Relaxed point defects in Cd2Zn2TeSe3 (C2)

Each is one defect in a periodic cell, named by the atoms that it adds and removes. Nearby atoms may have rearranged, and its site needn't be the most stable one. Unless it was free, the lattice is the bulk crystal's, which may come from another functional.

Sb in place of one Te atom (Cd24SbSe36Te11Zn24, atomic moments summing to 0.5 μB), loosely relaxed in r2SCAN+rVV10:
96
Lattice="1.2387 9.0015 10.7535 -1.2387 9.0015 -10.7535 -13.1939 6.001 0.0094" pbc="T T T"
Se -5.193 10.555 -9.288
Se -11.861 13.53 -9.201
Zn -4.553 12.131 -7.498
Zn -11.174 15.12 -7.455
Se -6.463 13.552 -6.874
Se -13.049 16.585 -6.849
Cd -1.84 9.002 -6.086
Cd -8.458 11.987 -6.066
Te -3.918 10.723 -5.387
Te -10.512 13.719 -5.353
Cd -5.975 9 -4.678
Cd -12.572 11.982 -4.655
Cd -5.971 14.986 -4.683
Cd -12.561 17.993 -4.659
Se -1.369 7.574 -3.889
Se -7.971 10.56 -3.87
Se -1.365 13.561 -3.892
Se -7.957 16.569 -3.886
Zn -3.286 6.161 -3.276
Zn -3.258 12.117 -3.281
Zn -9.848 15.131 -3.259
Zn -9.872 9.128 -3.245
Se -5.304 7.42 -2.68
Se -11.883 10.397 -2.668
Se -5.264 13.394 -2.701
Se -11.853 16.405 -2.678
Zn -0.742 3.134 -2.077
Zn -7.307 6.132 -2.083
Zn -0.666 9.124 -2.118
Zn -7.27 12.124 -2.114
Zn -0.671 15.108 -2.12
Zn -7.264 18.126 -2.117
Se -2.602 4.624 -1.507
Se -9.238 7.554 -1.455
Se -2.557 10.572 -1.504
Se -9.15 13.58 -1.488
Se -2.582 16.537 -1.541
Se -9.153 19.57 -1.487
Cd -4.542 2.989 -0.704
Cd -4.542 8.991 -0.698
Cd -11.139 11.991 -0.697
Cd -4.566 14.971 -0.704
Cd -11.138 17.985 -0.692
Cd -11.229 5.913 -0.619
Te -6.599 4.725 0.012
Te -0.001 7.734 0.001
Sb -13.188 7.836 0.01
Te -6.594 10.736 0.002
Te -0.002 13.725 -0.004
Te -6.598 16.738 -0.004
Cd -1.969 17.915 0.627
Cd -2.054 5.991 0.709
Cd -8.648 8.991 0.713
Cd -2.056 11.983 0.695
Cd -8.649 14.994 0.709
Cd -8.634 20.975 0.709
Se -4.045 7.575 1.502
Se -10.594 10.621 1.519
Se -4.038 13.57 1.49
Se -10.633 16.576 1.505
Zn -5.927 6.113 2.121
Zn -12.457 9.134 2.092
Zn -5.93 12.132 2.119
Zn -12.526 15.131 2.122
Zn -5.882 18.132 2.094
Zn -12.53 21.096 2.133
Se -1.309 4.403 2.681
Se -7.932 7.397 2.699
Se -1.344 10.404 2.684
Se -7.922 13.425 2.701
Se -1.327 16.398 2.695
Se -7.9 19.396 2.693
Zn -3.349 9.129 3.274
Zn -9.923 12.152 3.299
Zn -3.341 15.124 3.261
Zn -9.92 18.124 3.274
Se -5.235 10.58 3.891
Se -11.832 13.58 3.897
Se -5.223 16.58 3.88
Se -11.82 19.558 3.902
Cd -0.622 5.983 4.666
Cd -7.222 8.993 4.679
Cd -0.63 11.99 4.666
Cd -7.215 15.005 4.686
Te -2.682 7.722 5.369
Te -9.274 10.734 5.391
Te -2.678 13.741 5.376
Te -9.278 16.732 5.393
Cd -4.738 12.005 6.084
Cd -11.352 15.005 6.093
Se -0.144 10.585 6.859
Se -6.734 13.579 6.885
Zn -2.022 9.127 7.468
Zn -8.622 12.123 7.5
Se -4.024 10.407 8.061
Se -10.633 13.398 8.064

Cu in place of one Cd atom (Cd11CuSe18Te6Zn12, charge +3, atomic moments summing to 1.5 μB), relaxed in r2SCAN+rVV10:
48
Lattice="3.9178 -9.0015 5.3744 3.9178 9.0015 5.3744 -5.3582 0 10.7582" pbc="T T T"
Se -0.545 -0.79 2.818
Se 0.992 1.023 3.525
Se 1.329 -4.377 3.881
Cu -0.634 -0.024 5.084
Te 3.843 -1.261 5.389
Te 3.898 4.872 5.466
Cd 1.778 -2.996 6.101
Cd 1.985 3.325 6.643
Se -0.186 -1.348 6.931
Zn 4.469 -5.966 7.345
Zn 4.646 0.114 7.465
Zn 4.852 6.268 7.499
Se 2.549 -4.638 8.051
Se 2.612 1.34 8.108
Zn 0.588 -5.977 8.645
Zn 0.536 0.162 8.687
Zn 0.001 5.913 8.801
Se 5.301 -1.391 9.29
Se -1.298 1.617 9.304
Cd 3.298 -2.974 9.939
Cd -3.262 -0.021 10.003
Cd 3.33 2.943 10.084
Te 1.349 -7.423 10.737
Te 1.289 -1.236 10.741
Te 1.314 4.799 10.679
Cd -0.622 -3.162 11.325
Cd 5.811 0.12 11.396
Cd -0.773 3.07 11.456
Se -2.528 -1.489 12.077
Se 3.666 -4.39 12.19
Se 3.767 1.515 12.264
Se -2.857 4.481 12.333
Zn 1.875 -5.993 12.852
Zn 1.803 0.148 12.88
Zn 1.895 6.129 12.879
Se -0.075 -4.631 13.412
Se -0.175 1.474 13.46
Se -0.129 7.352 13.457
Zn -2.166 -5.792 13.924
Zn -2.05 -0.008 13.919
Zn -2.167 6.109 14.019
Se 2.608 4.481 14.573
Se 2.404 -1.374 14.724
Cd 0.54 3.039 15.449
Cd 0.474 -3.106 15.52
Te -1.419 -7.242 15.927
Cd 3.103 -0.009 16.901
Se 1.113 1.602 17.579

Cu in place of one Cd atom (Cd23CuSe36Te12Zn24, charge -1), relaxed in r2SCAN+rVV10:
96
Lattice="1.2387 9.0015 10.7535 -1.2387 9.0015 -10.7535 -13.1939 6.001 0.0094" pbc="T T T"
Se -5.266 10.589 -9.262
Se -11.887 13.584 -9.25
Se -2.532 7.533 -7.893
Zn -4.554 12.087 -7.426
Zn -11.264 15.158 -7.447
Se -6.459 13.567 -6.863
Se -13.225 16.458 -6.825
Cu -1.85 8.992 -6.07
Cd -8.461 12.001 -6.067
Te -3.737 10.627 -5.445
Te -10.525 13.737 -5.365
Cd -5.881 9.056 -4.697
Cd -12.644 12.059 -4.653
Cd -5.971 14.987 -4.671
Cd -12.615 17.929 -4.733
Se -1.421 7.688 -4.038
Se -7.936 10.568 -3.884
Se -1.355 13.574 -3.885
Se -7.958 16.58 -3.881
Zn -3.259 12.081 -3.355
Zn -3.205 6.19 -3.299
Zn -9.842 9.142 -3.258
Zn -9.861 15.135 -3.26
Se -5.254 7.42 -2.698
Se -11.856 10.427 -2.699
Se -5.243 13.391 -2.7
Se -11.866 16.414 -2.68
Zn -0.694 9.087 -2.184
Zn -0.659 3.139 -2.098
Zn -7.252 6.148 -2.113
Zn -7.257 12.128 -2.115
Zn -0.669 15.13 -2.117
Zn -7.259 18.137 -2.113
Se -2.546 4.607 -1.513
Se -9.151 7.586 -1.483
Se -2.553 10.582 -1.509
Se -9.154 13.574 -1.484
Se -2.543 16.591 -1.465
Se -9.152 19.582 -1.487
Cd -4.517 3.012 -0.693
Cd -11.149 6.007 -0.686
Cd -4.532 8.997 -0.708
Cd -11.145 11.98 -0.682
Cd -4.532 14.985 -0.715
Cd -11.167 18.014 -0.705
Te -0.011 1.743 0.009
Te -6.594 4.744 -0.001
Te -0.006 7.742 -0.026
Te -6.592 10.74 0.01
Te -0.005 13.776 0.021
Te -6.587 16.74 -0.002
Cd -2.049 5.994 0.707
Cd -8.65 8.998 0.723
Cd -2.056 12.002 0.676
Cd -8.649 15.004 0.706
Cd -8.664 21.015 0.711
Cd -2.018 17.96 0.79
Se -4.05 7.579 1.503
Se -10.652 10.56 1.52
Se -4.027 13.597 1.503
Se -10.644 16.587 1.493
Zn -5.945 6.123 2.127
Zn -5.917 12.142 2.116
Zn -12.539 15.135 2.099
Zn -5.916 18.151 2.114
Zn -12.53 9.073 2.184
Zn -12.592 21.2 2.159
Se -1.339 4.41 2.686
Se -7.965 7.394 2.705
Se -1.347 10.418 2.683
Se -7.936 13.413 2.696
Se -7.938 19.416 2.689
Zn -3.28 15.191 3.249
Zn -3.347 9.133 3.278
Zn -9.942 12.124 3.28
Zn -9.957 18.147 3.273
Se -5.239 10.581 3.894
Se -11.833 13.587 3.88
Se -5.222 16.594 3.884
Se -11.833 19.599 3.892
Cd -0.618 5.984 4.675
Cd -7.234 8.995 4.671
Cd -0.622 12.01 4.672
Cd -7.201 15.013 4.674
Te -2.672 7.736 5.386
Te -9.307 10.715 5.388
Te -2.674 13.757 5.371
Te -9.271 16.747 5.38
Cd -4.721 12.01 6.089
Cd -11.331 15.004 6.082
Se -0.126 10.584 6.873
Se -6.729 13.581 6.876
Zn -2.01 9.123 7.506
Zn -8.618 12.12 7.484
Se -4.013 10.419 8.076
Se -10.614 13.418 8.07

Cu in place of one Cd atom (Cd23CuSe36Te12Zn24, atomic moments summing to 0.8 μB), relaxed in r2SCAN+rVV10:
96
Lattice="1.2387 9.0015 10.7535 -1.2387 9.0015 -10.7535 -13.1939 6.001 0.0094" pbc="T T T"
Se -5.262 10.58 -9.262
Se -11.888 13.585 -9.25
Se -2.516 7.526 -7.897
Zn -4.524 12.079 -7.46
Zn -11.262 15.137 -7.453
Se -6.438 13.53 -6.845
Se -13.241 16.492 -6.822
Cu -1.812 8.987 -6.062
Cd -8.472 11.988 -6.074
Te -3.709 10.618 -5.399
Te -10.522 13.743 -5.356
Cd -5.882 8.998 -4.689
Cd -12.637 12.055 -4.682
Cd -5.961 14.991 -4.665
Cd -12.602 17.961 -4.703
Se -1.452 7.709 -4.021
Se -7.905 10.563 -3.898
Se -1.349 13.59 -3.874
Se -7.949 16.577 -3.88
Zn -3.225 6.164 -3.304
Zn -9.831 9.144 -3.27
Zn -3.22 12.101 -3.294
Zn -9.844 15.143 -3.247
Se -5.253 7.408 -2.679
Se -11.853 10.443 -2.712
Se -5.231 13.378 -2.707
Se -11.855 16.423 -2.679
Zn -0.686 9.136 -2.166
Zn -0.65 3.141 -2.111
Zn -7.262 6.14 -2.11
Zn -7.248 12.121 -2.115
Zn -0.654 15.147 -2.104
Zn -7.255 18.133 -2.109
Se -2.539 4.608 -1.52
Se -9.147 7.596 -1.487
Se -2.553 10.585 -1.477
Se -9.144 13.565 -1.488
Se -2.541 16.588 -1.458
Se -9.149 19.575 -1.486
Cd -4.521 3.016 -0.703
Cd -11.136 6.007 -0.695
Cd -4.541 8.995 -0.693
Cd -11.134 11.978 -0.681
Cd -4.527 14.978 -0.715
Cd -11.159 18.019 -0.692
Te -0.001 1.744 -0.001
Te -6.596 4.739 0.007
Te -0.005 7.737 -0.042
Te -6.59 10.745 0.011
Te -0.005 13.773 0.023
Te -6.583 16.728 -0.004
Cd -2.063 6.007 0.699
Cd -8.639 8.995 0.725
Cd -2.051 12.008 0.707
Cd -8.646 14.996 0.706
Cd -8.665 21.009 0.708
Cd -2.011 17.968 0.772
Se -4.058 7.575 1.516
Se -10.641 10.558 1.521
Se -4.026 13.601 1.506
Se -10.643 16.579 1.49
Zn -5.939 6.108 2.132
Zn -12.536 9.101 2.148
Zn -5.913 12.143 2.12
Zn -12.537 15.133 2.095
Zn -5.924 18.142 2.105
Zn -12.57 21.176 2.152
Se -1.334 4.424 2.686
Se -7.971 7.384 2.714
Se -1.345 10.403 2.686
Se -7.931 13.411 2.695
Se -7.943 19.41 2.684
Zn -3.35 9.132 3.286
Zn -9.936 12.128 3.278
Zn -3.282 15.184 3.255
Zn -9.954 18.133 3.266
Se -5.24 10.58 3.894
Se -11.828 13.586 3.874
Se -5.22 16.588 3.879
Se -11.841 19.585 3.893
Cd -0.613 6.002 4.682
Cd -7.226 8.99 4.674
Cd -0.624 11.985 4.676
Cd -7.207 15.003 4.677
Te -2.671 7.739 5.394
Te -9.297 10.718 5.383
Te -2.676 13.742 5.367
Te -9.269 16.744 5.378
Cd -4.727 11.998 6.09
Cd -11.325 14.999 6.08
Se -0.119 10.575 6.879
Se -6.727 13.575 6.877
Zn -2.006 9.123 7.512
Zn -8.613 12.113 7.493
Se -4.01 10.414 8.079
Se -10.603 13.417 8.068
